Relaxed structures: amorphous Zr62Ta24Hf14 oxide

A learned potential made each cell by melting and quenching, and DFT then relaxed it at 0 K.

A cell of the glass, with its volume free (Hf4O68Ta8Zr20), relaxed in r2SCAN+rVV10:
100
Lattice="10.8033 0 0 0 10.8033 0 0 0 10.8033" pbc="T T T"
O 10.278 6.456 0.034
Zr 1.312 2.257 0.082
O 2.086 8.931 0.503
O 8.357 4.988 0.676
Zr 8.564 7.345 0.733
O 10.037 8.814 0.738
O 0.711 0.425 0.773
O 5.818 5.282 0.77
O 7.233 9.108 0.804
O 4.629 9.947 0.818
O 0.615 4.058 0.926
Hf 9.629 10.725 1.041
O 7.881 1.418 1.089
Zr 4.038 6.261 1.118
Zr 2.79 10.537 1.304
Hf 6.35 0.039 1.423
Zr 7.09 3.689 1.643
O 3.113 4.385 1.569
O 2.515 1.859 1.79
O 5.327 1.484 2.523
Ta 1.285 4.864 2.528
O 2.334 6.67 2.468
O 5.099 7.264 2.511
O 8.181 7.248 2.689
O 8.669 10.337 2.811
Zr 3.825 2.994 2.891
O 10.71 6.105 2.894
O 5.59 4.114 2.979
O 2.53 9.802 3.247
O 5.971 9.964 3.313
O 8.166 3.579 3.424
O 0.41 3.459 3.457
Zr 6.468 7.961 3.632
O 0.286 0.192 3.815
Hf 1.916 7.953 3.912
O 2.681 4.476 4.038
O 3.472 1.555 4.345
Zr 9.436 6.779 4.315
O 10.707 8.468 4.325
Ta 5.26 0.553 4.483
Ta 9.528 10.227 4.497
Zr 6.655 4.35 4.738
O 7.371 6.271 4.833
O 3.621 7.372 4.833
Zr 9.973 2.944 4.891
Zr 2.043 0.234 4.977
O 5.943 2.3 5.028
O 8.281 8.687 5.005
O 8.863 1.164 5.144
O 9.737 4.98 5.276
O 1.298 6.619 5.468
O 4.04 10.292 5.494
O 1.002 1.841 5.627
O 4.886 4.843 5.567
Ta 3.186 5.584 5.614
O 5.904 8.172 5.601
O 6.484 10.775 5.829
O 2.014 9.154 6.032
O 7.869 3.587 6.23
O 10.359 10.052 6.418
Hf 7.234 1.648 6.527
O 9.451 7.035 6.566
Zr 4.239 8.537 6.691
Ta 7.493 7.879 6.802
O 2.306 4.444 6.936
Zr 0.527 8.029 6.869
O 10.301 3.313 6.963
Ta 9.123 4.994 7.191
O 3.69 6.64 7.238
O 3.246 1.581 7.502
Zr 1.384 2.613 7.468
O 7.439 6.019 7.604
O 8.291 9.222 7.777
O 8.647 1.252 7.895
O 5.916 8.168 7.969
O 6.021 1.882 8.133
Ta 9.926 10.593 8.256
O 1.592 7.212 8.365
O 4.253 9.919 8.436
O 10.41 5.415 8.466
O 0.564 1.001 8.561
Ta 4.4 0.928 8.822
Zr 2.769 5.456 8.79
O 10.801 8.973 8.792
O 8.284 3.992 8.903
O 4.624 4.838 9.079
O 1.645 3.592 9.32
Zr 6.492 5.127 9.632
Zr 7.792 1.796 9.741
O 7.238 7.095 10.035
Zr 5.843 8.77 9.955
O 8.967 10.756 9.968
O 6.16 0.332 10.081
O 3.17 1.185 10.242
Zr 9.937 4.488 10.246
Zr 0.905 7.773 10.286
O 4.53 7.448 10.358
O 9.923 2.443 10.472
O 6.512 3.145 10.543
O 2.245 6.176 10.603

A cell of the glass, with its volume free (Hf5O70Ta8Zr20), relaxed in r2SCAN+rVV10:
103
Lattice="10.8143 0 0 0 10.8143 0 0 0 10.8143" pbc="T T T"
O 10.229 0.307 0.04
O 7.32 0.875 0.211
Hf 6.691 7.064 0.306
O 2.63 3.61 0.365
O 2.456 5.962 0.392
O 1.849 8.713 0.405
Zr 10.563 9.169 0.4
O 0.623 2.495 0.477
O 9.629 4.167 0.531
Ta 0.921 4.502 0.591
Zr 9.29 2.023 0.745
Hf 4.22 4.864 0.703
O 6.302 9.051 0.846
Ta 2.815 1.784 1.132
O 4.168 0.38 1.39
O 1.656 0.288 1.537
O 6.159 5.311 1.55
O 4.49 2.87 1.655
Zr 9.178 5.883 1.731
O 10.365 7.527 1.744
Zr 6.083 1.571 1.886
O 7.826 2.655 1.882
Zr 3.035 9.479 1.941
O 7.696 7.36 2.126
O 0.358 5.157 2.215
O 4.497 8.192 2.51
O 10.576 9.748 2.492
O 9.957 1.679 2.842
O 3.975 5.235 2.792
O 6.464 0.02 2.915
O 2.086 2.438 2.896
Zr 6.504 8.832 3.072
O 8.226 4.844 3.201
O 2.018 7.902 3.315
Zr 0.77 0.553 3.459
Ta 6.247 4.977 3.513
Ta 0.148 8.1 3.547
O 6.403 2.816 3.7
O 2.77 10.458 3.761
Hf 8.558 2.785 3.896
O 5.979 6.734 4.091
Zr 3.814 6.925 4.123
Hf 3.09 3.684 4.23
O 9.931 6.836 4.503
O 7.786 9.317 4.637
O 2.305 5.619 4.697
O 4.065 2.014 4.835
O 10.096 3.723 4.815
O 5.223 9.244 4.819
O 0.283 9.55 4.789
O 4.891 4.448 4.852
O 0.918 1.209 5.385
O 7.412 4.361 5.383
Zr 3.886 0.051 5.485
O 8.253 1.708 5.62
Zr 5.899 2.753 5.795
Zr 9.21 5.353 5.848
O 5.9 0.699 5.978
Ta 6.699 9.701 6.11
O 2.32 3.595 6.178
O 3.83 6.967 6.211
Zr 0.365 2.939 6.43
O 0.342 5.14 6.588
O 2.521 9.826 6.576
Ta 2.13 5.86 6.7
Zr 0.527 10.147 6.732
O 7.072 8.063 6.952
O 4.69 3.633 7.245
O 9.727 9.105 7.226
O 9.343 3.604 7.331
O 4.936 9.519 7.263
O 3.513 1.182 7.43
O 10.436 1.064 7.517
O 1.406 7.372 7.483
Zr 8.403 1.595 7.648
O 6.105 5.804 7.6
O 6.811 2.765 7.779
O 8.973 6.128 7.805
Zr 5.114 7.526 7.876
O 7.494 10.564 8.132
O 1.119 2.97 8.422
Zr 3.163 2.963 8.358
O 2.816 5.283 8.371
Zr 8.774 8.042 8.541
Hf 3.374 10.285 8.558
Ta 5.931 4.323 8.686
O 1.273 10.279 8.778
O 3.503 8.213 9.03
Zr 9.313 4.591 9.202
O 6.617 8.137 9.331
Zr 0.566 1.268 9.455
O 9.364 2.331 9.485
Zr 1.79 7.164 9.59
O 10.701 7.909 9.614
O 5.047 10.584 9.681
O 4.608 3.512 9.825
O 7.441 4.233 9.773
O 0.376 5.382 9.8
O 2.69 1.322 9.939
O 5.204 6.009 10.081
Ta 6.793 10.112 10.076
O 8.647 9.207 10.303
O 8.501 6.41 10.584

A cell of the glass, with its volume free (Hf4O68Ta8Zr20), relaxed in r2SCAN+rVV10:
100
Lattice="10.9201 0 0 0 10.9201 0 0 0 10.9201" pbc="T T T"
Ta 0.634 0.028 0.045
O 10.412 5.466 0.11
O 2.152 4.477 0.289
O 3.634 9.241 0.281
O 9.702 0.079 0.628
Zr 5.668 9.056 0.613
O 6.211 2.256 0.775
Zr 8.767 6.482 0.772
O 3.563 2.54 0.893
O 4.968 4.944 1.154
Zr 7.745 0.905 1.451
O 7.592 4.943 1.645
O 7.128 7.756 1.555
Hf 2.58 8.128 1.616
O 1.119 9.732 1.592
O 5.505 10.686 1.621
O 4.593 7.686 1.878
Zr 3.122 4.556 2.032
O 8.871 2.41 2.15
Zr 4.678 1.439 2.275
O 9.651 7.378 2.299
Zr 5.925 6.138 2.486
O 2.076 6.336 2.513
O 7.946 10.228 2.626
O 2.571 0.739 2.908
O 1.301 3.689 2.888
O 6.613 1.771 3.177
Ta 7.962 3.618 3.283
O 3.783 3.055 3.358
Zr 8.425 8.502 3.356
O 4.265 5.76 3.63
O 2.58 8.775 3.639
O 6.231 4.33 3.719
Hf 0.986 10.147 3.698
O 9.422 4.736 3.776
O 0.203 1.077 3.875
Ta 1.888 2.189 3.948
O 7.11 6.839 4.079
O 4.828 0.356 4.272
Hf 0.39 4.992 4.326
O 10.165 9.312 4.324
Zr 2.861 6.928 4.637
O 0.696 6.958 4.738
O 8.126 2.775 5.018
O 2.432 4.892 4.991
Zr 4.499 4.016 5.122
Zr 6.537 1.163 5.216
O 0.52 3.074 5.244
O 4.69 8.233 5.304
O 7.578 8.844 5.371
O 1.975 10.619 5.477
O 8.354 0.321 5.611
Zr 9.821 1.801 5.602
O 2.88 2.353 5.568
Zr 3.919 10.14 5.628
Ta 6.346 7.417 5.739
O 5.667 2.703 5.995
O 5.374 5.711 6.011
Zr 9.377 9.555 6.333
O 0.372 5.122 6.478
O 10.638 0.274 6.567
O 2.421 7.289 6.6
O 9.44 7.357 6.591
O 5.542 10.849 6.731
Ta 0.499 7.073 6.762
Hf 1.767 3.599 6.937
O 3.653 4.27 7.139
O 0.373 8.962 7.233
O 9.816 2.616 7.43
O 6.685 7.063 7.591
O 3.244 9.91 7.649
Zr 1.325 10.836 7.746
O 8.296 9.319 8.048
O 1.947 1.865 8.122
O 8.83 5.001 8.078
Zr 5.03 5.343 8.103
O 7.375 1.408 8.321
Ta 8.307 3.168 8.475
Zr 8.515 6.859 8.484
O 6.513 3.972 8.612
O 0.262 6.606 8.64
Zr 5.745 0.32 8.722
O 1.67 4.212 8.923
O 4.037 6.8 8.948
O 10.554 0.048 9.211
Zr 3.35 8.633 9.265
O 4.231 1.397 9.426
O 5.333 9.298 9.433
O 4.388 4.07 9.747
O 1.692 9.925 9.697
Zr 8.881 9.964 9.799
Ta 2.966 2.787 9.976
Ta 1.076 5.681 10.132
O 7.334 6.012 10.161
O 9.126 7.998 10.229
O 8.384 3.169 10.301
O 7.158 10.636 10.574
O 1.975 7.268 10.728
O 1.398 1.666 10.832
Zr 6.395 4.053 10.773

A cell of the glass, with its volume free (Hf5O70Ta8Zr20), relaxed in r2SCAN+rVV10:
103
Lattice="10.6759 0 0 0 10.6759 0 0 0 10.6759" pbc="T T T"
Zr 8.501 8.943 0.072
O 6.364 2.355 0.185
O 0.081 5.993 0.184
O 7.719 0.128 0.337
Zr 3.585 6.485 0.3
O 8.336 7.023 0.527
O 2.156 7.948 0.612
O 4.486 4.237 0.767
O 3.991 9.599 0.776
Ta 9.398 4.69 0.938
O 7.386 4.743 1.13
O 2.359 2.654 1.22
O 8.757 2.665 1.217
O 1.7 0.211 1.326
Ta 0.547 1.883 1.355
O 0.282 3.788 1.501
Zr 0.371 7.523 1.5
Zr 6.7 6.722 1.738
O 5.621 0.43 1.783
O 9.713 9.12 1.83
O 4.71 7.087 1.953
Zr 6.759 2.101 2.199
O 2.55 5.815 2.158
O 7.194 8.695 2.301
Zr 3.782 0.022 2.525
Hf 3.353 3.92 2.534
O 9.746 5.906 2.493
O 10.572 1.669 3.123
O 4.647 2.454 3.066
O 1.421 7.817 3.272
O 8.015 0.818 3.381
Ta 8.468 9.583 3.401
Ta 3.442 7.002 3.531
O 3.795 8.928 3.545
O 7.236 5.947 3.57
O 2.436 1.194 3.652
O 7.125 3.306 3.749
O 4.488 5.153 3.728
O 9.27 7.861 4.153
O 10.264 10.094 4.202
O 2.311 3.639 4.369
Ta 9.018 5.932 4.37
O 4.771 0.292 4.493
O 5.24 7.25 4.586
Ta 0.82 0.864 4.654
O 9.723 4.104 4.67
Hf 8.398 2.384 4.938
Zr 3.835 2.064 5.076
Zr 0.502 8.375 5.051
O 7.462 9.447 5.065
O 2.624 6.451 5.202
Zr 5.374 9.125 5.199
Zr 5.903 5.303 5.25
O 1.778 10.009 5.317
O 0.045 6.309 5.38
Zr 1.05 4.587 5.624
O 10.135 1.588 5.854
O 5.02 3.48 5.869
O 7.954 5.956 6.003
O 7.309 1.111 6.157
O 1.909 1.67 6.28
O 7.505 3.596 6.361
O 3.868 8.736 6.458
O 9.827 9.11 6.674
O 4.385 1.133 6.919
O 1.387 8.254 6.934
O 5.137 6.243 6.995
Zr 8.016 10.065 7.15
Zr 2.924 10.391 7.179
O 10.444 3.862 7.298
O 2.063 5.053 7.293
Zr 2.989 6.905 7.262
O 6.391 8.72 7.258
Zr 6.085 2.307 7.41
Hf 8.56 4.761 7.697
Zr 0.327 1.721 7.903
O 9.877 6.385 8.095
O 9.164 0.941 8.226
Ta 10.568 8.125 8.295
O 1.294 10.65 8.456
Ta 5.945 7.351 8.604
O 6.585 0.692 8.689
O 7.146 5.836 8.706
O 8.667 8.786 8.739
O 7.463 3.277 8.776
O 4.872 3.522 8.779
O 1.513 7.051 8.875
O 3.709 9.757 8.893
O 1.505 2.948 9.037
O 4.078 7.251 9.014
Zr 0.787 5.057 9.058
O 9.505 4.216 9.703
Zr 8.326 1.752 9.993
Zr 3.29 3.03 10.005
O 6.341 8.749 9.977
Hf 6.191 4.323 10.134
O 2.531 5.017 10.094
O 3.81 1.146 10.19
O 0.011 8.8 10.178
Zr 2.27 9.827 10.344
O 10.431 1.43 10.371
Hf 5.499 10.653 10.405
O 5.665 6.299 10.509

A cell of the glass, with its volume free (Hf4O70Ta8Zr21), relaxed in r2SCAN+rVV10:
103
Lattice="10.9922 0 0 0 10.9922 0 0 0 10.9922" pbc="T T T"
Zr 1.398 7.549 0.008
O 5.037 0.107 0.183
O 7.601 0.297 0.366
Zr 4.019 1.847 0.464
O 2.916 3.624 0.462
O 6.013 6.198 0.642
O 10.319 10.921 0.558
O 8.923 3.322 0.841
O 3.113 6.517 0.866
O 0.636 5.946 1.041
O 8.883 8.444 0.991
O 4.668 8.586 1.139
Zr 7.323 2.196 1.158
Ta 9.979 4.837 1.335
O 1.507 9.033 1.26
O 2.962 0.457 1.728
O 0.473 3.522 1.757
Zr 2.195 4.814 1.925
Zr 8.903 10.199 1.916
Zr 4.795 10.409 2.142
O 5.22 1.725 2.272
Zr 6.708 5.707 2.319
O 8.707 5.816 2.266
O 6.786 3.706 2.584
Zr 3.914 7.254 2.624
O 6.756 9.777 2.551
O 8.329 1.17 2.658
Ta 1.511 10.378 2.66
O 0.739 1.184 2.816
O 4.428 5.063 2.758
O 10.727 9.844 3.032
O 3.349 9.213 3.136
O 2.03 6.463 3.408
O 5.928 7.357 3.351
O 10.897 4.968 3.52
Ta 0.516 2.828 3.704
Zr 5.082 3.269 3.703
O 2.383 3.619 3.689
O 8.644 9.965 4.125
O 5.128 10.561 4.344
Ta 6.866 9.347 4.442
O 9.767 2.666 4.522
Zr 8.39 1.211 4.63
O 1.776 10.163 4.585
O 3.94 7.255 4.754
O 6.614 2.264 4.927
Ta 0.875 5.919 4.879
O 5.942 4.85 5.036
O 10.803 7.553 4.955
O 7.521 7.552 5.159
O 1.189 1.829 5.3
O 4.09 2.277 5.265
Zr 3.588 9.288 5.302
Ta 5.636 6.759 5.453
Zr 10.943 9.684 5.502
O 0.543 4.06 5.642
O 7.181 10.835 5.805
O 9.945 0.446 5.907
O 5.582 8.732 5.901
O 8.55 5.148 5.969
O 2.483 5.462 5.973
Zr 2.519 3.301 6.079
Zr 9.186 7.002 6.318
Zr 5.421 0.937 6.365
Hf 7.232 3.779 6.527
Zr 10.586 2.398 6.709
O 9.254 9.069 6.716
O 8.441 2.16 6.776
O 2.985 8.099 6.923
O 3.829 10.714 6.87
O 0.087 6.239 6.999
O 5.052 6.365 7.145
O 1.065 9.768 7.076
O 5.603 2.603 7.406
Zr 8.577 10.817 7.556
O 1.457 2.436 7.689
O 3.426 4.085 7.858
Zr 3.129 6.22 7.88
O 6.608 0.209 8.184
O 10.26 3.864 8.262
O 6.956 4.488 8.342
O 8.876 6.683 8.302
Hf 2.816 9.566 8.317
O 10.113 0.919 8.461
Ta 10.506 5.615 8.76
Hf 5.283 3.802 9.059
O 1.433 5.361 9.25
O 4.639 9.303 9.287
O 8.577 9.735 9.295
Zr 2.074 3.349 9.4
O 3.711 2.142 9.493
O 4.421 5.644 9.495
O 2.773 7.713 9.452
O 10.85 7.634 9.73
O 1.61 10.377 9.734
Zr 6.432 10.211 9.911
Ta 0.134 0.476 10.012
Zr 8.764 7.867 10.114
O 6.717 8.142 10.051
O 0.875 2.089 10.435
Hf 4.825 7.434 10.451
O 9.568 5.566 10.562
O 5.833 2.886 10.821

A cell of the glass, with its volume free (Hf5O70Ta8Zr20), relaxed in r2SCAN+rVV10:
103
Lattice="10.7777 0 0 0 10.7777 0 0 0 10.7777" pbc="T T T"
O 10.716 3.177 0.244
O 6.47 7.074 0.223
Zr 10.533 9.419 0.161
O 6.123 1.866 0.423
O 9.207 6.275 0.606
Ta 2.341 7.071 0.627
Zr 5.925 10.623 0.623
O 1.649 8.811 0.739
Ta 9.194 2.118 0.81
O 4.275 9.397 0.865
O 10.197 0.369 0.954
O 7.954 3.52 1.015
O 1.972 1.342 1.3
O 1.252 5.705 1.297
O 5.538 4.184 1.466
Hf 7.91 7.371 1.722
O 9.348 8.854 1.681
O 3.775 6.855 1.926
O 7.926 1.022 2.023
O 6.611 9.136 2.053
O 5.097 0.746 2.449
Zr 6.432 2.512 2.485
O 10.143 2.246 2.668
Zr 4.867 8.474 2.725
O 1.952 3.556 2.84
Ta 1.262 1.796 2.926
Zr 4.657 5.192 2.949
O 6.206 6.679 2.866
Zr 9.377 10.669 3.077
O 0.615 10.706 3.569
O 8.543 6.998 3.707
O 4.782 3.139 3.778
O 0.6 7.969 3.764
O 3.455 9.784 3.758
O 7.5 3.672 3.866
O 3.016 5.739 4.139
Ta 4.472 0.808 4.235
O 10.151 5.091 4.215
O 8.291 9.588 4.327
O 2.641 1.452 4.354
O 6.372 1.487 4.455
Zr 1.361 4.582 4.469
O 9.048 1.165 4.725
O 5.448 5.349 4.819
O 5.154 7.86 4.779
Hf 1.725 9.28 4.827
O 0.496 2.686 4.918
Zr 9.172 3.202 4.853
Ta 10.172 7.017 4.87
Zr 6.938 6.878 5.088
O 5.38 10.292 5.3
Zr 5.939 3.425 5.611
Zr 7.48 0.091 5.655
O 0.849 6.145 5.866
Hf 3.779 5.984 6.036
O 2.379 3.989 6.129
O 2.941 8.05 6.055
O 4.386 1.745 6.177
O 7.3 5.05 6.234
O 1.544 10.735 6.228
Zr 1.906 2.019 6.335
O 8.858 6.912 6.282
O 0.146 8.569 6.284
O 7.612 2.331 6.44
O 7.012 8.761 6.495
Hf 4.874 8.857 6.687
O 9.578 3.912 6.845
O 4.664 4.312 6.922
O 5.222 6.894 7.207
O 8.941 10.769 7.35
O 6.399 0.195 7.668
O 0.201 1.62 7.677
Ta 8.49 5.47 7.716
Zr 1.095 7.053 7.741
O 3.703 10.212 7.725
O 2.775 5.982 7.841
Hf 0.276 10.264 7.756
Zr 9.012 2.205 7.918
Ta 4.772 1.092 8.051
O 2.865 2.075 8.219
Zr 7.749 9.285 8.449
O 10.173 5.972 8.48
O 1.646 8.834 8.461
Zr 3.415 4.143 8.602
O 7.491 6.956 8.6
O 5.532 2.688 8.698
O 5.519 8.831 8.809
O 7.966 4.099 8.968
O 9.795 9.087 9.088
O 1.39 4.061 9.228
Ta 5.607 6.994 9.372
O 5.073 5.155 9.514
O 1.32 0.112 9.661
Zr 3.134 9.636 9.748
O 8.756 1.639 9.81
O 4.411 0.456 9.89
O 1.179 6.768 9.87
O 3.673 7.46 9.995
Zr 1.791 2.247 10.202
O 7.43 9.941 10.267
Zr 6.287 3.643 10.358
O 3.465 3.238 10.46
Zr 10.717 5.254 10.521
